Relaxed structures from a DFT study of C on N's site next to Ge on Si's site in Si3N4 (P63/m); on the N site with 3 Si at a mean 1.73 Å

They can include metastable forms, forms that only their symmetry keeps from distorting, and reference structures, such as a clean host or a free molecule. Many lattices were held, and may come from another functional. Learned potentials proposed many of the starting structures, and made any amorphous part.

A supercell with the defect (1 C, 1 Ge, 95 N and 71 Si atoms, net moment 1 μB), relaxed in HSE06:
168
Lattice="0 -13.173 0 11.4082 -6.5865 0 -3.8027 6.5865 11.6245" pbc="T T T"
N 8.649 -15.373 0.726
Si 5.5 -14.643 0.726
Si 10.033 -14.332 0.726
N 5.249 -12.927 0.726
N 1.385 -11.179 0.728
N 8.971 -11.213 0.725
Si -0.21 -10.498 0.729
Si 7.393 -10.496 0.725
N 0.002 -8.785 0.729
N 7.607 -8.785 0.726
N 4.821 -8.739 0.729
Si 1.59 -8.11 0.73
Si 9.198 -8.115 0.726
Si 6.236 -7.74 0.729
N 1.384 -6.39 0.728
N 9.031 -6.388 0.727
N 5.196 -4.712 0.728
Si 3.61 -4.03 0.728
N 0.917 -2.197 0.727
C 3.876 -2.247 0.725
Ge 2.39 -1.12 0.727
N 10.398 -17.589 2.185
Si 7.849 -15.862 2.186
N 6.296 -15.106 2.192
N 9.988 -13.386 2.178
Si 5.185 -11.995 2.184
Si 9.803 -11.663 2.18
Si 2.209 -11.601 2.2
N 3.809 -10.953 2.182
N 6.588 -10.98 2.185
Si 4.019 -9.241 2.182
N 10.008 -8.571 2.194
N 2.428 -8.548 2.184
N 6.224 -6.807 2.193
Si 1.359 -5.451 2.187
Si 8.998 -5.442 2.183
Si 6.034 -5.089 2.186
N 2.785 -4.471 2.187
N -0.015 -4.407 2.193
N 7.618 -4.4 2.182
Si 0.179 -2.691 2.191
N 2.352 -13.309 2.261
N 8.646 -15.367 3.642
Si 5.406 -14.683 3.618
Si 10.03 -14.326 3.635
N 5.21 -12.959 3.629
N 8.974 -11.21 3.634
Si -0.217 -10.489 3.644
Si 7.394 -10.497 3.639
N -0.002 -8.777 3.638
N 4.819 -8.751 3.64
Si 1.59 -8.111 3.641
Si 9.191 -8.109 3.644
Si 6.23 -7.745 3.645
N 1.392 -6.39 3.643
N 9.021 -6.383 3.639
N 5.186 -4.615 3.627
Si 3.593 -3.922 3.618
N 1.016 -2.186 3.633
N 3.801 -2.192 3.566
Si 2.407 -1.144 3.648
N 1.379 -11.157 3.655
N 7.604 -8.785 3.654
Si 5.181 -12.017 5.086
Si 2.209 -11.645 5.095
N 3.802 -10.976 5.09
N 6.583 -10.997 5.088
Si 4.012 -9.259 5.089
N 2.427 -8.555 5.094
N -1.412 -6.791 5.084
N 6.197 -6.79 5.091
Si 1.379 -5.432 5.086
Si 8.987 -5.432 5.09
Si -1.593 -5.066 5.084
Si 6.014 -5.065 5.086
N -0.001 -4.392 5.091
N 2.786 -4.41 5.076
N 7.605 -4.392 5.087
Si 0.21 -2.677 5.09
Si 7.818 -2.678 5.084
N -1.375 -1.972 5.092
N 6.229 -1.968 5.076
N 2.386 -0.202 5.099
N -1.02 2.177 5.096
N 8.622 -15.349 6.537
N 5.211 -12.968 6.537
N 1.373 -11.2 6.549
N 8.978 -11.2 6.534
Si -0.213 -10.498 6.549
Si 7.393 -10.497 6.539
N 4.82 -8.76 6.54
N 7.605 -8.78 6.545
Si 1.592 -8.105 6.545
Si 9.197 -8.106 6.543
Si -1.385 -7.74 6.533
Si 6.223 -7.74 6.542
N 1.411 -6.38 6.54
N 9.017 -6.38 6.542
N 5.176 -4.614 6.536
Si 3.59 -3.911 6.531
N 1.02 -2.177 6.542
N 3.801 -2.194 6.516
Si 5.395 -1.52 6.53
Si 2.419 -1.153 6.544
N -0.002 -8.78 6.557
Si 5.183 -12.02 7.99
N 3.802 -10.979 7.991
N 6.585 -10.999 7.989
Si 4.015 -9.263 7.992
N 2.426 -8.555 8
N -1.415 -6.79 7.978
N 6.192 -6.789 7.991
Si 1.38 -5.43 7.991
Si -1.593 -5.059 7.986
Si 6.012 -5.065 7.988
N 0 -4.39 7.992
N 2.782 -4.409 7.984
N 7.604 -4.391 7.987
Si 0.21 -2.674 7.994
Si 7.814 -2.676 7.988
N -1.373 -1.967 7.993
N 6.228 -1.972 7.982
N 2.395 -0.204 7.994
Si -2.424 1.155 7.995
Si 2.212 1.521 7.997
N -1.018 2.179 8.004
Si 7.388 -10.489 9.439
N 4.843 -8.78 9.434
N 7.604 -8.777 9.447
Si -1.395 -7.731 9.431
Si 6.228 -7.739 9.441
N 1.408 -6.372 9.447
N -2.423 -4.571 9.426
N 5.171 -4.623 9.44
Si 3.591 -3.911 9.435
N 1.017 -2.166 9.443
N 3.801 -2.199 9.42
Si -2.213 -1.524 9.443
Si 5.387 -1.523 9.433
Si 2.427 -1.16 9.439
N -2.411 0.197 9.438
N 5.217 0.203 9.44
N -2.788 4.402 9.445
N -0.001 -8.778 9.511
Si 1.603 -8.097 9.458
N 1.383 1.971 9.455
Si -0.21 2.665 9.462
N -1.449 -6.723 10.818
Si 5.196 -12.028 10.897
N 3.816 -10.987 10.896
N 6.596 -11.004 10.897
Si 4.047 -9.275 10.89
N 2.493 -8.52 10.884
N 6.184 -6.799 10.897
Si 1.382 -5.409 10.893
Si 6 -5.076 10.894
Si -1.594 -5.015 10.881
N 0.006 -4.366 10.899
N 2.785 -4.394 10.89
N 7.59 -4.407 10.885
Si 0.216 -2.654 10.9
Si 7.785 -2.691 10.887
N -1.374 -1.961 10.899
N 6.205 -1.985 10.883
N 2.422 -0.221 10.89
Si -2.443 1.136 10.894
Si 2.232 1.497 10.895
N -1.018 2.116 10.893
